Relaxed structures: P63/mmc PtSn(10-10) on Fm-3m CaF2(111)

4 cells of PtSn(10-10) on 7 of CaF2(111), with [1-21-3] along [1-21]; the film is strained by +2.2% and −3.2% in the plane and +0.5% along its normal. The learned potential PET-MAD placed the film on the substrate, for up to three pairs of terminations. DFT then relaxed up to 6 Å on each side of the interface, with the rest of the substrate held and the rest of the film rigid, and the same atoms of each slab alone.

The strained slab of P63/mmc PtSn(10-10) alone (32 Pt and 32 Sn atoms), relaxed in r2SCAN+rVV10:
64
Lattice="0 6.6465 0 -13.4308 -3.3233 0 0 0 25.92" pbc="T T F"
Sn -7.873 -0.057 6.576
Sn -1.158 1.605 6.576
Sn -11.231 2.436 6.576
Sn -4.515 4.098 6.576
Pt -12.056 -1.93 7.705
Pt -5.34 -0.268 7.705
Pt -10.406 0.155 7.706
Pt -3.691 1.817 7.705
Pt -8.698 2.224 7.705
Pt -1.982 3.886 7.705
Pt -7.048 4.309 7.705
Pt -0.333 5.971 7.705
Sn -9.552 -2.133 8.766
Sn -2.837 -0.472 8.766
Sn -12.91 0.359 8.766
Sn -6.194 2.021 8.766
Sn -12.909 -2.964 10.03
Sn -6.194 -1.302 10.03
Sn -9.552 1.19 10.03
Sn -2.836 2.852 10.03
Pt -8.716 -1.099 11.175
Pt -2 0.563 11.175
Pt -7.03 0.987 11.175
Pt -12.073 1.394 11.175
Pt -0.315 2.648 11.175
Pt -5.358 3.055 11.175
Pt -10.388 3.479 11.175
Pt -3.673 5.141 11.175
Sn -11.23 -0.887 12.354
Sn -4.515 0.775 12.354
Sn -7.873 3.267 12.354
Sn -1.157 4.929 12.354
Sn -7.873 -0.056 13.563
Sn -1.158 1.606 13.563
Sn -11.231 2.437 13.563
Sn -4.515 4.098 13.563
Pt -12.073 -1.926 14.739
Pt -5.357 -0.265 14.739
Pt -10.39 0.151 14.738
Pt -3.675 1.812 14.738
Pt -8.715 2.228 14.739
Pt -2 3.889 14.739
Pt -7.032 4.305 14.738
Pt -0.317 5.966 14.738
Sn -9.549 -2.133 15.919
Sn -2.833 -0.471 15.919
Sn -12.906 0.36 15.919
Sn -6.191 2.021 15.919
Sn -12.912 -2.966 17.132
Sn -6.196 -1.304 17.132
Sn -9.554 1.188 17.132
Sn -2.838 2.85 17.132
Pt -8.698 -1.085 18.272
Pt -1.983 0.577 18.272
Pt -7.051 0.973 18.265
Pt -12.056 1.407 18.272
Pt -0.336 2.634 18.265
Pt -5.341 3.069 18.272
Pt -10.409 3.465 18.265
Pt -3.693 5.127 18.265
Sn -11.233 -0.889 19.341
Sn -4.518 0.773 19.341
Sn -7.875 3.265 19.341
Sn -1.16 4.927 19.341
